Relaxed surfaces of CuInO2 (R-3m)

Miller indices refer to the conventional cell with roughly a = 3.3 Å, c = 17.3 Å. A slab's termination, or an adsorbate's site, needn't be the most stable one. Unless it was free, the lattice is the bulk crystal's, which may come from another functional.

A (01-15) slab (14 Cu, 14 In and 28 O atoms), relaxed in r2SCAN:
56
Lattice="6.6147 0 0 1.6537 7.4906 0 0 0 29.7906" pbc="T T F"
O 3.28 4.294 8.149
Cu 1.649 7.077 8.109
O 6.624 4.196 8.197
O 6.602 1.457 8.29
O 3.315 1.551 8.325
In 1.674 2.914 8.388
In 4.929 2.947 8.395
Cu 6.699 5.611 9.334
Cu 3.221 5.659 9.315
In 3.31 0.963 10.383
In 6.612 1.025 10.506
O 1.647 2.402 10.503
O 4.965 2.407 10.504
O 3.301 7.036 10.523
O 6.622 7.022 10.514
Cu 1.651 3.803 11.666
Cu 4.962 3.796 11.675
O 3.309 0.607 12.575
O 6.613 0.596 12.635
In 3.313 6.681 12.687
In 6.609 6.682 12.692
O 1.652 5.261 12.76
O 4.962 5.257 12.762
Cu 3.309 2.026 13.742
Cu 6.614 2.017 13.789
O 3.309 6.272 14.833
O 6.613 6.281 14.847
O 3.309 3.414 14.944
In 1.654 4.847 14.895
In 4.961 4.847 14.895
O 6.613 3.422 14.957
Cu 1.655 0.186 16.002
Cu 4.96 0.178 16.049
O 1.655 4.433 17.03
O 4.96 4.438 17.029
In 3.313 3.012 17.099
In 6.609 3.013 17.104
O 1.655 1.607 17.156
O 4.959 1.597 17.216
Cu 1.656 5.892 18.125
Cu 4.96 5.898 18.116
In 1.657 1.179 19.285
O 3.3 2.672 19.277
O 6.621 2.658 19.268
O 1.66 7.293 19.288
O 4.957 7.287 19.287
In 4.959 1.241 19.408
Cu 6.701 4.036 20.475
Cu 3.223 4.084 20.457
In 4.993 6.747 21.395
In 1.633 6.78 21.402
O 1.667 0.746 21.5
O 4.954 0.652 21.466
O 6.642 5.4 21.641
O 3.298 5.498 21.594
Cu 1.658 2.617 21.682

A (1 1 -2 12) slab (10 Cu, 10 In and 20 O atoms), relaxed in r2SCAN:
40
Lattice="5.7285 0 0 1.9095 8.7792 0 0 0 24.7069" pbc="T T F"
O 2.728 1.807 7.328
O 3.785 6.612 7.764
Cu 1.557 3.268 7.926
In 4.344 8.661 7.937
O 0.388 0.177 8.286
In 1.881 6.946 8.645
Cu 3.685 2.527 8.705
O 6.708 4.955 8.708
O 5.704 7.684 9.347
In 4.761 5.717 9.483
Cu 0.487 1.411 9.618
O 3.9 3.818 9.99
O 2.862 6.385 10.479
Cu 3.945 0.124 10.727
In 1.902 4.467 10.708
O 0.891 2.564 11.005
O 5.749 5.274 11.451
In 4.783 3.366 11.904
Cu 2.825 7.54 11.905
O 3.871 1.35 12.089
O 2.813 3.921 12.618
In 1.9 1.905 12.802
Cu 5.768 6.51 12.802
O 2.844 8.777 13.256
O 5.792 2.707 13.702
In 4.781 0.805 13.998
Cu 2.739 5.147 13.98
O 5.73 7.666 14.228
O 2.783 1.453 14.717
Cu 6.197 3.86 15.089
In 3.832 8.333 15.224
O 2.889 6.366 15.36
O 5.703 0.316 15.999
Cu 2.998 2.745 16.002
In 6.711 7.104 16.062
O 6.295 5.094 16.42
Cu 5.126 2.004 16.781
In 4.249 5.389 16.77
O 4.807 7.439 16.943
O 3.955 3.464 17.379

A (0 1 -1 14) slab (20 Cu, 20 In and 40 O atoms), relaxed in r2SCAN:
80
Lattice="6.6147 0 0 0 14.5596 0 0 0 25.7446" pbc="T T F"
O 1.717 7.612 7.209
O 0.014 1.172 7.344
Cu 0.541 8.809 8.023
Cu 2.926 8.749 8.063
In 1.516 2.393 8.166
In 5.121 2.385 8.163
O 3.321 3.372 8.194
O 0.007 3.828 8.299
O 1.675 12.726 8.299
O 4.958 12.744 8.282
In 0.012 13.951 8.702
Cu 1.682 6.847 8.888
In 3.316 13.807 9
Cu 4.07 6.72 9.115
O 1.785 0.721 9.425
O 4.852 0.719 9.425
O 3.352 9.995 9.392
O 6.607 9.972 9.368
Cu 3.317 4.247 9.882
In 1.636 11.323 9.936
In 4.999 11.32 9.897
Cu 0.004 4.369 10.007
O 4.956 7.385 10.64
O 0.005 12.638 10.587
O 1.639 7.344 10.705
O 3.318 12.509 10.693
Cu 1.782 1.372 11.127
Cu 4.854 1.376 11.12
In 6.605 8.71 11.178
In 3.31 8.763 11.222
O 3.318 4.798 11.659
O 1.635 10.021 11.748
O 4.986 10.031 11.728
O 6.6 4.833 11.754
Cu 0.013 13.286 12.301
In 1.658 6.102 12.405
In 4.947 6.101 12.383
Cu 3.294 13.219 12.374
O 1.675 2.101 12.78
O 4.956 2.098 12.777
O 3.312 7.397 12.967
O 6.593 7.395 12.965
In 6.61 3.393 13.339
In 3.322 3.394 13.361
Cu 1.641 10.769 13.443
Cu 4.975 10.836 13.371
O 1.668 4.663 13.991
O 0.018 14.034 13.997
O 3.282 14.024 14.017
O 4.95 4.697 14.086
In 4.959 0.733 14.523
In 1.664 0.786 14.567
Cu 3.414 8.119 14.625
Cu 6.487 8.124 14.618
O 0.014 2.151 15.039
O 3.312 2.111 15.104
O 4.951 11.545 15.052
O 1.648 11.416 15.158
Cu 1.65 5.126 15.737
In 0.018 12.732 15.809
In 3.269 12.735 15.848
Cu 4.952 5.248 15.863
O 3.417 8.776 16.319
O 6.483 8.774 16.319
O 1.661 14.083 16.377
O 4.917 14.06 16.353
Cu 4.198 2.775 16.629
In 4.952 10.247 16.745
Cu 6.586 2.648 16.856
In 1.641 10.104 17.042
O 1.647 5.668 17.446
O 6.593 11.329 17.446
O 3.31 11.311 17.463
O 4.948 6.123 17.551
In 0.138 7.102 17.578
In 3.148 7.111 17.582
Cu 1.112 0.687 17.722
Cu 5.343 0.747 17.682
O 1.639 8.323 18.401
O 6.551 1.884 18.535

A (1 1 -2 15) slab (22 Cu, 22 In and 44 O atoms), relaxed in r2SCAN:
88
Lattice="10.129 0 0 1.0799 11.4059 0 0 0 24.7528" pbc="T T F"
O 6.883 1.373 7.685
O 7.473 7.223 7.689
O 3.028 2.689 7.789
O 3.576 8.409 7.778
Cu 9.499 0.322 7.928
In 4.941 1.897 8.153
In 5.526 7.643 8.152
Cu 8.37 2.42 8.457
Cu 8.934 8.281 8.475
O 5.456 3.882 8.581
O 1.704 5.613 8.646
O 5.996 9.661 8.57
O 2.163 11.343 8.573
In 3.489 4.546 8.787
In 4.006 10.234 8.752
Cu 7.396 0.32 9.098
Cu 7.962 6.215 9.122
In 2.346 7.501 9.334
In 1.809 1.84 9.366
O 9.951 2.874 9.449
O 3.709 0.692 9.479
O 4.335 6.432 9.482
O 10.536 8.629 9.473
Cu 6.997 9.363 10.048
Cu 6.445 3.601 10.065
In 0.719 4.765 10.351
O 2.537 3.564 10.494
O 3.094 9.29 10.469
In 1.274 10.418 10.459
O 8.455 0.099 10.591
O 8.986 5.813 10.58
Cu 4.694 0.508 11.01
Cu 5.265 6.23 11.04
O 1.015 0.893 11.251
O 1.542 6.633 11.267
In 9.291 2.01 11.408
In 9.812 7.705 11.391
O 7.406 3.124 11.54
O 7.931 8.843 11.541
Cu 3.557 3.402 12.027
Cu 4.099 9.145 12.02
O 10.063 3.859 12.209
O 10.588 9.539 12.271
In 8.174 4.98 12.376
In 8.714 10.683 12.376
O 5.76 0.421 12.481
O 6.285 6.101 12.544
Cu 2.12 0.816 12.733
Cu 2.662 6.558 12.726
O 8.418 1.118 13.211
O 8.942 6.837 13.213
In 7.058 7.951 13.345
In 6.536 2.255 13.362
O 4.677 3.328 13.486
O 5.204 9.068 13.502
Cu 0.954 3.73 13.713
Cu 1.526 9.452 13.743
O 7.362 4.147 14.173
O 7.893 9.862 14.162
O 3.126 0.67 14.284
O 3.682 6.396 14.259
In 6.025 10.948 14.294
In 5.5 5.196 14.402
Cu 9.351 0.598 14.704
Cu 9.903 6.359 14.688
O 5.812 1.332 15.28
O 1.884 3.528 15.271
O 6.397 7.087 15.304
O 2.51 9.268 15.274
In 3.873 2.46 15.419
In 4.411 8.12 15.387
Cu 8.386 3.745 15.631
Cu 8.953 9.641 15.655
In 2.73 5.414 15.965
In 3.293 11.132 16
O 4.516 4.348 16.107
O 0.223 0.299 16.182
O 0.764 6.079 16.172
O 5.136 10.024 16.18
Cu 7.415 1.679 16.278
Cu 7.978 7.54 16.295
In 0.693 2.317 16.601
In 1.278 8.064 16.599
Cu 6.85 9.639 16.825
O 2.643 1.552 16.975
O 3.191 7.272 16.964
O 8.875 2.737 17.064
O 9.465 8.587 17.068

A (1 1 -2 18) slab (13 Cu, 13 In and 26 O atoms), relaxed in r2SCAN:
52
Lattice="5.7285 0 0 1.9095 11.479 0 0 0 24.4837" pbc="T T F"
O 5.606 1.319 7.255
O 6.513 5.302 7.466
In 6.194 3.271 7.757
Cu 1.551 7.898 7.883
O 4.713 11.121 8.013
O 4.165 3.546 8.22
In 3.736 1.489 8.278
Cu 5.299 6.565 8.378
In 0.881 0.073 8.745
O 1.862 9.53 8.715
O 1.782 2.13 9.01
Cu 1.757 5.75 8.954
O 4.751 7.991 9.528
In 5.651 10.063 9.624
Cu 4.364 4.408 9.792
O 4.796 0.508 9.906
O 1.969 6.674 10.525
In 2.854 8.684 10.518
Cu 1.891 2.942 10.626
O 3.775 10.61 10.626
O 4.78 5.255 11.356
In 5.723 7.237 11.387
O 6.635 9.189 11.409
Cu 4.844 1.376 11.524
Cu 1.909 0.044 12.242
O 1.914 3.798 12.221
In 2.864 5.783 12.242
O 3.814 7.769 12.262
Cu 6.613 10.191 12.96
O 4.822 2.378 13.075
In 5.734 4.33 13.096
O 6.677 6.312 13.128
O 1.954 0.957 13.858
Cu 3.837 8.625 13.858
In 2.874 2.883 13.966
O 3.759 4.893 13.959
O 6.661 11.059 14.578
Cu 1.364 7.159 14.692
In 5.806 1.504 14.86
O 0.978 3.576 14.956
Cu 3.971 5.817 15.53
O 3.947 9.437 15.474
In 2.938 0.015 15.739
O 3.867 2.037 15.769
Cu 6.158 5.002 16.105
In 1.993 10.078 16.206
O 1.563 8.021 16.264
O 1.016 0.446 16.471
Cu 4.177 3.669 16.6
In 5.263 8.296 16.727
O 4.944 6.265 17.017
O 5.851 10.248 17.228

A (0 2 -2 13) slab (22 Cu, 22 In and 44 O atoms), relaxed in r2SCAN:
88
Lattice="6.6147 0 0 1.6537 16.9509 0 0 0 25.0691" pbc="T T F"
O 3.314 10.944 7.547
O 6.601 10.94 7.536
In 1.65 12.269 7.827
In 4.958 12.294 7.846
O 3.286 13.653 7.812
O 6.629 13.651 7.813
Cu 1.654 16.455 8.089
O 6.619 1.355 8.51
O 3.311 1.479 8.548
O 6.621 4.103 8.678
O 3.317 4.223 8.718
In 1.667 2.782 8.788
In 4.959 2.782 8.788
Cu 4.588 6.738 8.847
Cu 1.978 6.756 8.877
Cu 3.232 14.896 9.09
Cu 6.689 14.894 9.093
O 1.663 8.519 9.396
O 4.942 8.504 9.355
In 3.305 10.015 9.436
In 6.61 9.985 9.407
O 1.641 11.37 9.847
O 4.966 11.378 9.86
Cu 6.631 5.376 9.976
Cu 3.29 5.252 10.187
In 3.31 0.59 10.523
O 3.309 16.126 10.454
O 6.617 16.127 10.456
In 6.618 0.623 10.664
O 1.65 2.023 10.82
O 4.971 2.021 10.818
Cu 1.637 12.634 11.152
Cu 4.973 12.608 11.207
O 6.634 6.531 11.404
O 3.283 6.513 11.508
In 4.963 7.989 11.492
In 1.646 8.029 11.568
O 3.317 9.368 11.592
O 6.599 9.38 11.571
Cu 1.691 3.198 12.223
Cu 4.929 3.213 12.203
O 1.651 14.011 12.374
O 4.962 13.981 12.439
In 3.322 15.418 12.532
In 6.6 15.424 12.537
O 4.96 16.862 12.63
O 1.657 16.832 12.695
Cu 6.577 10.693 12.846
Cu 3.339 10.678 12.866
O 1.669 4.512 13.498
O 4.951 4.524 13.478
In 6.622 5.863 13.501
In 3.305 5.902 13.577
O 4.985 7.378 13.561
O 1.635 7.361 13.665
Cu 3.296 1.283 13.862
Cu 6.631 1.257 13.917
O 6.618 11.869 14.249
O 3.297 11.87 14.251
In 1.65 13.268 14.406
In 4.959 13.301 14.546
O 3.305 14.716 14.614
O 6.613 14.716 14.616
Cu 4.978 8.639 14.882
Cu 1.638 8.515 15.094
O 3.302 2.514 15.209
O 6.627 2.522 15.223
In 4.964 3.877 15.633
In 1.658 3.906 15.662
O 3.326 5.388 15.714
O 6.605 5.372 15.673
Cu 3.233 15.948 15.976
Cu 6.69 15.947 15.979
Cu 6.29 7.136 16.192
Cu 3.681 7.153 16.223
In 3.309 11.109 16.281
In 6.602 11.109 16.281
O 4.952 9.668 16.351
O 1.647 9.788 16.391
O 4.957 12.413 16.521
O 1.65 12.536 16.559
Cu 1.654 14.388 16.98
In 3.31 1.598 17.223
In 6.619 1.623 17.242
O 1.639 0.24 17.256
O 4.982 0.239 17.257
O 4.954 2.948 17.522
O 1.667 2.952 17.533

A (01-18) slab (7 Cu, 7 In and 14 O atoms), relaxed in r2SCAN:
28
Lattice="3.3073 0 0 0 9.5739 0 0 0 25.2375" pbc="T T F"
O 0 1.304 7.212
In 1.654 2.582 7.608
O 0 3.997 7.688
Cu 1.654 6.565 8.132
O 1.654 8.312 8.824
In 0 0.178 9.023
Cu 0 5.05 9.129
O 1.654 1.527 9.53
O 0 6.103 10.63
In 1.654 7.567 10.915
Cu 1.654 2.609 10.984
O 0 8.927 11.126
O 1.654 3.816 12.359
Cu 0 0.434 12.619
In 0 5.221 12.619
O 1.654 6.625 12.878
O 0 1.514 14.112
In 1.654 2.875 14.323
Cu 1.654 7.832 14.253
O 0 4.338 14.608
O 1.654 8.914 15.708
Cu 0 5.391 16.108
In 0 0.689 16.215
O 1.654 2.129 16.414
Cu 1.654 3.876 17.105
O 0 6.444 17.55
In 1.654 7.859 17.629
O 0 9.137 18.026

A (1 1 -2 15) slab (11 Cu, 11 In and 22 O atoms), relaxed in r2SCAN with the first 16 atoms held:
44
Lattice="5.7285 0 0 -0.9547 10.0839 0 0 0 24.3591" pbc="T T F"
O 1.909 2.257 10.404
In 0.955 0.296 10.483
O 4.774 8.419 10.563
Cu 4.774 4.66 10.956
O 4.774 0.902 11.35
In 2.864 9.024 11.43
O 1.909 7.063 11.509
Cu 1.909 3.304 11.903
O 0.955 9.63 12.297
In 0 7.668 12.376
O 4.774 5.707 12.456
Cu 4.774 1.948 12.85
O 3.819 8.274 13.243
In 2.864 6.312 13.323
O 1.909 4.351 13.403
Cu 1.909 0.592 13.796
O 3.645 6.764 7.648
O 2.776 2.745 7.747
Cu 4.427 9.438 7.925
In 3.37 4.756 8.102
O 1.335 5.076 8.518
Cu 2.433 8.132 8.46
O -0.047 1.078 8.595
In 0.89 3.034 8.671
Cu 4.614 7.349 9.083
In 3.745 1.651 9.408
O 4.7 3.651 9.425
O 1.894 9.677 9.497
Cu 1.515 6.068 10.025
O 0.898 6.943 14.149
O 4.727 3.076 14.292
In 0.009 4.995 14.367
Cu 4.251 9.281 14.727
O 3.798 5.72 15.242
O 2.026 1.601 15.298
In 2.91 3.661 15.402
Cu 1.101 8.06 15.59
In 0.077 2.284 16.025
O 0.983 4.159 16.082
O 5.378 0.252 16.185
Cu 3.252 7.283 16.232
In 3.346 0.551 16.643
O 3.918 2.545 16.993
O 2.088 8.646 17.008
